Relaxed crystal structures

Tl3Mn2F7 (I4/mmm), relaxed in r2SCAN:
{"group": "I4/mmm", "cell": {"a": 4.218, "c": 22.301}, "sites": [["Tl", "2a", 0, 0, 0], ["Tl", "4e", 0, 0, 0.1875], ["Mn", "4e", 0, 0, 0.4046], ["F", "2b", 0, 0, 0.5], ["F", "4e", 0, 0, 0.311], ["F", "8g", 0, 0.5, 0.0951]]}
